Relaxed structures: I4/mcm TiSb2(101) on I-4 Cu2ZnSnS4(100)

4 cells of TiSb2(101) on 2 of Cu2ZnSnS4(100), with [1-1-1] along [010]; the film is strained by +1.4% and −2.9% in the plane and +1.1% along its normal. The learned potential PET-MAD placed the film on the substrate, for up to three pairs of terminations. DFT then relaxed up to 6 Å on each side of the interface, with the rest of the substrate held and the rest of the film rigid, and the same atoms of each slab alone.

The interface (36 Cu, 72 S, 48 Sb, 18 Sn, 24 Ti and 18 Zn atoms), relaxed in r2SCAN+rVV10:
216
Lattice="5.3958 0 0 0 21.5378 0 0 0 50.4" pbc="T T F"
S 1.843 4.797 6.608
S 1.843 15.566 6.608
S 3.369 6.274 6.712
S 3.369 17.043 6.712
Sn 2.123 8.341 7.823
Sn 2.123 19.11 7.823
Zn 5.387 5.524 7.998
Zn 5.387 16.293 7.998
Cu 2.264 3.329 8.198
Cu 2.264 14.097 8.198
Cu 0.347 10.395 8.588
Cu 0.347 21.164 8.588
S 1.499 1.409 9.131
S 1.499 12.178 9.131
S 4.068 4.079 9.284
S 4.008 9.297 9.296
S 4.068 14.847 9.284
S 4.008 20.066 9.296
S 1.252 6.74 9.507
S 1.252 17.509 9.507
Cu 2.706 5.37 10.601
Zn 2.773 10.751 10.594
Cu 2.706 16.139 10.601
Zn 2.773 21.52 10.594
Sn 0.036 2.68 10.686
Cu 5.345 8.118 10.749
Sn 0.036 13.449 10.686
Cu 5.345 18.887 10.749
S 4.066 6.667 11.953
S 1.294 9.521 11.963
S 4.066 17.436 11.953
S 1.294 20.29 11.963
S 4.011 1.289 12.079
S 1.458 4.083 12.062
S 4.011 12.057 12.079
S 1.458 14.852 12.062
Cu 0 0 13.359
Cu 2.698 2.692 13.359
Zn 0 5.385 13.359
Sn 2.698 8.077 13.359
Cu 0 10.769 13.359
Cu 2.698 13.461 13.359
Zn 0 16.153 13.359
Sn 2.698 18.846 13.359
S 1.393 1.3 14.629
S 1.393 12.069 14.629
S 3.968 4.085 14.664
S 3.968 14.854 14.664
S 1.305 6.684 14.786
S 4.125 9.469 14.751
S 1.305 17.453 14.786
S 4.125 20.238 14.751
Zn 2.698 0 16.056
Sn 0 2.692 16.056
Cu 2.698 5.385 16.056
Cu 0 8.077 16.056
Zn 2.698 10.769 16.056
Sn 0 13.461 16.056
Cu 2.698 16.153 16.056
Cu 0 18.846 16.056
S 4.091 6.684 17.327
S 4.091 17.453 17.327
S 1.428 4.085 17.449
S 1.27 9.469 17.362
S 1.428 14.854 17.449
S 1.27 20.238 17.362
S 4.003 1.3 17.484
S 4.003 12.069 17.484
Cu 0 0 18.754
Cu 2.698 2.692 18.754
Zn 0 5.385 18.754
Sn 2.698 8.077 18.754
Cu 0 10.769 18.754
Cu 2.698 13.461 18.754
Zn 0 16.153 18.754
Sn 2.698 18.846 18.754
S 1.393 1.3 20.025
S 1.393 12.069 20.025
S 3.968 4.085 20.059
S 4.125 9.469 20.147
S 3.968 14.854 20.059
S 4.125 20.238 20.147
S 1.305 6.684 20.182
S 1.305 17.453 20.182
Zn 2.698 0 21.452
Sn 0 2.692 21.452
Cu 2.698 5.385 21.452
Cu 0 8.077 21.452
Zn 2.698 10.769 21.452
Sn 0 13.461 21.452
Cu 2.698 16.153 21.452
Cu 0 18.846 21.452
S 4.091 6.684 22.723
S 4.091 17.453 22.723
S 1.428 4.085 22.845
S 1.27 9.469 22.757
S 1.428 14.854 22.845
S 1.27 20.238 22.757
S 4.003 1.3 22.88
S 4.003 12.069 22.88
Cu 0 0 24.15
Cu 2.698 2.692 24.15
Zn 0 5.385 24.15
Sn 2.698 8.077 24.15
Cu 0 10.769 24.15
Cu 2.698 13.461 24.15
Zn 0 16.153 24.15
Sn 2.698 18.846 24.15
S 1.338 1.355 25.291
S 3.91 4.139 25.429
S 1.426 12.037 25.471
S 4.013 14.789 25.486
S 4.137 20.247 25.48
S 1.259 6.741 25.6
S 4.117 9.462 25.625
S 1.299 17.447 25.557
Zn 2.616 0.007 26.627
Sn 5.289 2.644 26.736
Cu 2.652 5.444 26.85
Cu 2.671 16.11 26.796
Cu 0.001 18.859 26.816
Sn 0.045 13.415 26.932
Cu 0.017 8.095 27.023
Zn 2.661 10.75 26.975
S 3.994 17.52 27.967
S 1.287 20.328 27.974
S 3.861 1.249 28.147
S 1.379 3.979 28.069
S 4.024 6.666 28.208
S 1.515 14.832 28.29
S 1.328 9.447 28.425
S 4.087 11.994 28.454
Cu 0.193 0.247 29.23
Zn 0.082 16.39 29.278
Zn 5.246 5.167 29.392
Sn 3.257 19.476 29.428
Cu 2.425 2.497 29.504
Cu 3.054 13.71 29.559
Sn 3.262 8.52 29.717
Cu 5.121 10.385 29.873
S 1.128 18.198 30.309
S 4.18 3.416 30.559
S 4.204 15.199 30.838
S 1.54 5.478 30.929
Sb 0.639 1.693 31.297
Sb 2.43 12.817 31.946
Sb 1.332 7.724 32.048
Ti 2.515 3.618 32.111
Ti 4.049 8.481 32.439
Sb 3.819 18.187 32.43
Ti 5.257 13.845 32.456
Ti 1.162 18.879 32.494
Sb 5.285 11.014 32.562
Sb 2.545 21.421 32.785
Sb 4.044 5.787 32.952
Sb 1.283 16.153 33.052
Sb 2.414 10.312 33.945
Sb 5.14 20.959 34.05
Sb 1.024 4.886 34.251
Sb 3.739 15.536 34.315
Ti 1.149 1.912 34.447
Ti 3.818 12.673 34.61
Ti 2.487 7.373 34.701
Sb 3.841 2.719 34.776
Ti 5.218 17.95 34.8
Sb 5.179 8.144 35.111
Sb 1.121 13.453 35.081
Sb 2.496 18.823 35.146
Sb 3.788 5.253 36.331
Sb 2.444 21.476 36.349
Sb 5.129 10.689 36.393
Sb 1.082 16.006 36.467
Ti 5.137 0.728 36.74
Ti 1.083 6.101 36.84
Ti 2.423 11.483 36.8
Ti 3.777 16.852 36.893
Sb 1.173 3.205 37.265
Sb 2.522 8.589 37.265
Sb 3.871 13.974 37.265
Sb 5.22 19.358 37.265
Sb 3.61 2.495 38.582
Sb 4.959 7.879 38.582
Sb 0.912 13.264 38.582
Sb 2.261 18.648 38.582
Ti 5.047 4.986 39.041
Ti 1 10.37 39.041
Ti 2.349 15.755 39.041
Ti 3.698 21.139 39.041
Sb 0.991 0.41 39.469
Sb 2.34 5.795 39.469
Sb 3.689 11.179 39.469
Sb 5.038 16.564 39.469
Sb 0.925 3 40.763
Sb 2.274 8.384 40.763
Sb 3.623 13.769 40.763
Sb 4.971 19.153 40.763
Ti 3.613 3.76 41.169
Ti 4.962 9.145 41.169
Ti 0.915 14.529 41.169
Ti 2.264 19.914 41.169
Sb 3.725 0.815 41.827
Sb 5.074 6.199 41.827
Sb 1.027 11.584 41.827
Sb 2.376 16.968 41.827
Sb 0.946 0.191 43.153
Sb 2.295 5.575 43.153
Sb 3.644 10.96 43.153
Sb 4.993 16.344 43.153
Ti 2.195 2.787 43.303
Ti 3.544 8.171 43.303
Ti 4.893 13.556 43.303
Ti 0.846 18.94 43.303
Sb 4.824 3.265 43.825
Sb 0.777 8.65 43.825
Sb 2.126 14.034 43.825
Sb 3.474 19.419 43.825

The strained slab of I4/mcm TiSb2(101) alone (48 Sb and 24 Ti atoms), relaxed in r2SCAN+rVV10:
72
Lattice="5.3958 0 0 0 21.5378 0 0 0 25.6" pbc="T T F"
Sb 5.367 2.36 6.867
Sb 1.318 7.743 6.869
Sb 2.668 13.129 6.867
Sb 4.017 18.513 6.867
Ti 2.569 2.868 7.414
Ti 3.917 8.253 7.415
Ti 5.266 13.637 7.414
Ti 1.22 19.022 7.414
Sb 2.46 0.097 7.634
Sb 3.809 5.481 7.634
Sb 5.158 10.866 7.634
Sb 1.111 16.25 7.634
Sb 1.012 4.818 8.896
Sb 2.361 10.203 8.897
Sb 3.71 15.587 8.896
Sb 5.059 20.972 8.897
Ti 1.117 1.901 9.563
Ti 2.467 7.285 9.564
Ti 3.815 12.67 9.563
Ti 5.164 18.055 9.563
Sb 3.816 2.664 9.972
Sb 5.165 8.048 9.972
Sb 1.118 13.433 9.972
Sb 2.467 18.817 9.972
Sb 3.746 5.256 11.279
Sb 5.095 10.64 11.279
Sb 1.048 16.025 11.279
Sb 2.397 21.409 11.279
Ti 5.088 0.676 11.71
Ti 1.041 6.06 11.71
Ti 2.39 11.445 11.71
Ti 3.739 16.829 11.71
Sb 1.14 3.173 12.152
Sb 2.489 8.557 12.152
Sb 3.838 13.942 12.152
Sb 5.187 19.326 12.152
Sb 3.577 2.462 13.469
Sb 4.926 7.847 13.469
Sb 0.879 13.232 13.469
Sb 2.228 18.616 13.469
Ti 5.014 4.954 13.928
Ti 0.967 10.338 13.928
Ti 2.316 15.723 13.928
Ti 3.665 21.107 13.928
Sb 0.958 0.378 14.356
Sb 2.307 5.763 14.356
Sb 3.656 11.147 14.356
Sb 5.005 16.532 14.356
Sb 0.891 2.968 15.65
Sb 2.24 8.352 15.65
Sb 3.589 13.737 15.65
Sb 4.938 19.121 15.65
Ti 3.58 3.728 16.056
Ti 4.929 9.113 16.056
Ti 0.882 14.497 16.056
Ti 2.231 19.882 16.056
Sb 3.691 0.783 16.713
Sb 5.04 6.167 16.713
Sb 0.993 11.552 16.713
Sb 2.342 16.936 16.713
Sb 0.912 0.159 18.039
Sb 2.261 5.543 18.039
Sb 3.61 10.928 18.039
Sb 4.959 16.312 18.039
Ti 2.162 2.755 18.189
Ti 3.511 8.139 18.189
Ti 4.86 13.524 18.189
Ti 0.813 18.908 18.189
Sb 4.79 3.233 18.712
Sb 0.743 8.617 18.712
Sb 2.092 14.002 18.712
Sb 3.441 19.386 18.712

The interface (36 Cu, 72 S, 48 Sb, 18 Sn, 24 Ti and 18 Zn atoms), relaxed in r2SCAN+rVV10:
216
Lattice="5.3958 0 0 0 21.5378 0 0 0 51.2" pbc="T T F"
S 1.429 9.623 6.721
S 1.429 20.392 6.721
S 3.938 6.584 6.785
S 3.938 17.353 6.785
Sn 2.661 8.156 8.034
Sn 2.661 18.925 8.034
Cu 0.255 10.191 8.427
Cu 0.255 20.959 8.427
Zn 5.148 5.97 8.485
Zn 5.148 16.738 8.485
Cu 2.686 2.675 9.252
Cu 2.686 13.443 9.252
S 1.24 1.166 9.578
S 4.138 4.163 9.631
S 1.24 11.935 9.578
S 4.138 14.932 9.631
S 1.423 6.748 9.728
S 4.058 9.38 9.709
S 1.423 17.517 9.728
S 4.058 20.149 9.709
Cu 2.729 5.372 11.005
Cu 0.019 8.05 10.989
Zn 2.709 10.719 11.003
Cu 2.729 16.141 11.005
Cu 0.019 18.819 10.989
Zn 2.709 21.488 11.003
Sn 0.029 2.676 11.094
Sn 0.029 13.445 11.094
S 4.102 6.687 12.305
S 1.262 9.462 12.343
S 4.102 17.456 12.305
S 1.262 20.231 12.343
S 1.463 4.11 12.439
S 1.463 14.879 12.439
S 3.975 1.28 12.468
S 3.975 12.049 12.468
Cu 0 0 13.732
Cu 2.698 2.692 13.732
Zn 0 5.385 13.732
Sn 2.698 8.077 13.732
Cu 0 10.769 13.732
Cu 2.698 13.461 13.732
Zn 0 16.153 13.732
Sn 2.698 18.846 13.732
S 1.393 1.3 15.002
S 3.968 4.085 15.037
S 1.393 12.069 15.002
S 3.968 14.854 15.037
S 4.125 9.469 15.124
S 4.125 20.238 15.124
S 1.305 6.684 15.159
S 1.305 17.453 15.159
Zn 2.698 0 16.43
Sn 0 2.692 16.43
Cu 2.698 5.385 16.43
Cu 0 8.077 16.43
Zn 2.698 10.769 16.43
Sn 0 13.461 16.43
Cu 2.698 16.153 16.43
Cu 0 18.846 16.43
S 4.091 6.684 17.7
S 1.27 9.469 17.735
S 4.091 17.453 17.7
S 1.27 20.238 17.735
S 1.428 4.085 17.822
S 1.428 14.854 17.822
S 4.003 1.3 17.857
S 4.003 12.069 17.857
Cu 0 0 19.127
Cu 2.698 2.692 19.127
Zn 0 5.385 19.127
Sn 2.698 8.077 19.127
Cu 0 10.769 19.127
Cu 2.698 13.461 19.127
Zn 0 16.153 19.127
Sn 2.698 18.846 19.127
S 1.393 1.3 20.398
S 3.968 4.085 20.433
S 1.393 12.069 20.398
S 3.968 14.854 20.433
S 4.125 9.469 20.52
S 4.125 20.238 20.52
S 1.305 6.684 20.555
S 1.305 17.453 20.555
Zn 2.698 0 21.825
Sn 0 2.692 21.825
Cu 2.698 5.385 21.825
Cu 0 8.077 21.825
Zn 2.698 10.769 21.825
Sn 0 13.461 21.825
Cu 2.698 16.153 21.825
Cu 0 18.846 21.825
S 4.091 6.684 23.096
S 1.27 9.469 23.13
S 4.091 17.453 23.096
S 1.27 20.238 23.13
S 1.428 4.085 23.218
S 1.428 14.854 23.218
S 4.003 1.3 23.253
S 4.003 12.069 23.253
Cu 0 0 24.523
Cu 2.698 2.692 24.523
Zn 0 5.385 24.523
Sn 2.698 8.077 24.523
Cu 0 10.769 24.523
Cu 2.698 13.461 24.523
Zn 0 16.153 24.523
Sn 2.698 18.846 24.523
S 1.418 12.034 25.724
S 1.383 1.322 25.808
S 3.983 4.088 25.832
S 3.927 14.872 25.827
S 1.289 6.698 25.95
S 4.079 9.511 25.876
S 4.206 20.166 25.935
S 1.331 17.409 25.978
Cu 5.365 8.142 27.139
Sn 5.383 13.406 27.083
Zn 2.815 0.054 27.168
Cu 2.748 5.433 27.207
Zn 2.593 10.699 27.22
Sn 0.027 2.742 27.273
Cu 2.71 16.149 27.337
Cu 5.375 18.687 27.365
S 3.999 6.873 28.448
S 1.497 20.148 28.359
S 1.186 9.45 28.532
S 3.999 12.017 28.529
S 1.475 4.176 28.641
S 1.298 14.764 28.581
S 3.917 1.474 28.73
S 4.123 17.28 28.737
Cu 5.347 21.44 29.249
Cu 2.866 13.571 29.585
Zn 0.083 5.738 29.719
Cu 4.892 10.3 29.667
Sn 2.15 7.633 30.003
Zn 5.112 15.644 30.15
Sn 2.665 18.796 30.165
Cu 2.686 3.143 30.269
S 4.727 20.107 30.894
S 3.306 9.776 31.113
S 4.363 4.329 31.168
S 1.663 16.103 31.53
Sb 3.453 14.022 31.964
Sb 0.84 2.662 32.298
Sb 4.957 8.15 32.61
Sb 2.124 19.523 32.985
Ti 3.215 3.911 33.104
Ti 2.115 9.395 33.072
Ti 0.501 14.887 33.066
Ti 4.782 20.219 33.148
Sb 0.647 12.001 33.21
Sb 3.461 1.168 33.481
Sb 2.158 6.525 33.457
Sb 4.649 17.358 33.585
Sb 3.663 11.23 34.695
Sb 5.008 5.838 34.781
Sb 0.966 0.466 34.854
Sb 2.234 16.595 34.889
Ti 2.194 13.677 35.198
Ti 4.94 2.935 35.257
Ti 3.58 8.308 35.279
Ti 0.782 18.989 35.414
Sb 0.864 9.106 35.714
Sb 4.88 14.456 35.697
Sb 2.225 3.707 35.768
Sb 3.519 19.836 35.811
Sb 2.245 6.299 37.045
Sb 0.898 11.683 37
Sb 3.591 0.926 37.055
Sb 4.911 17.008 37.077
Ti 3.589 12.494 37.435
Ti 0.899 1.736 37.482
Ti 4.951 7.112 37.467
Ti 2.223 17.863 37.516
Sb 4.854 4.216 37.919
Sb 3.505 9.601 37.919
Sb 2.156 14.985 37.919
Sb 0.807 20.369 37.919
Sb 2.417 3.506 39.236
Sb 1.068 8.89 39.236
Sb 5.115 14.275 39.236
Sb 3.766 19.659 39.236
Ti 2.329 0.613 39.695
Ti 0.98 5.997 39.695
Ti 5.027 11.382 39.695
Ti 3.678 16.766 39.695
Sb 5.036 1.422 40.123
Sb 3.687 6.806 40.123
Sb 2.338 12.191 40.123
Sb 0.989 17.575 40.123
Sb 5.103 4.011 41.417
Sb 3.754 9.396 41.417
Sb 2.405 14.78 41.417
Sb 1.056 20.165 41.417
Ti 2.414 4.772 41.823
Ti 1.065 10.156 41.823
Ti 5.112 15.54 41.823
Ti 3.763 20.925 41.823
Sb 2.303 1.826 42.481
Sb 0.954 7.211 42.481
Sb 5.001 12.595 42.481
Sb 3.652 17.98 42.481
Sb 5.082 1.202 43.807
Sb 3.733 6.586 43.807
Sb 2.384 11.971 43.807
Sb 1.035 17.355 43.807
Ti 3.832 3.798 43.957
Ti 2.483 9.183 43.957
Ti 1.134 14.567 43.957
Ti 5.181 19.952 43.957
Sb 1.204 4.276 44.479
Sb 5.251 9.661 44.479
Sb 3.902 15.045 44.479
Sb 2.553 20.43 44.479
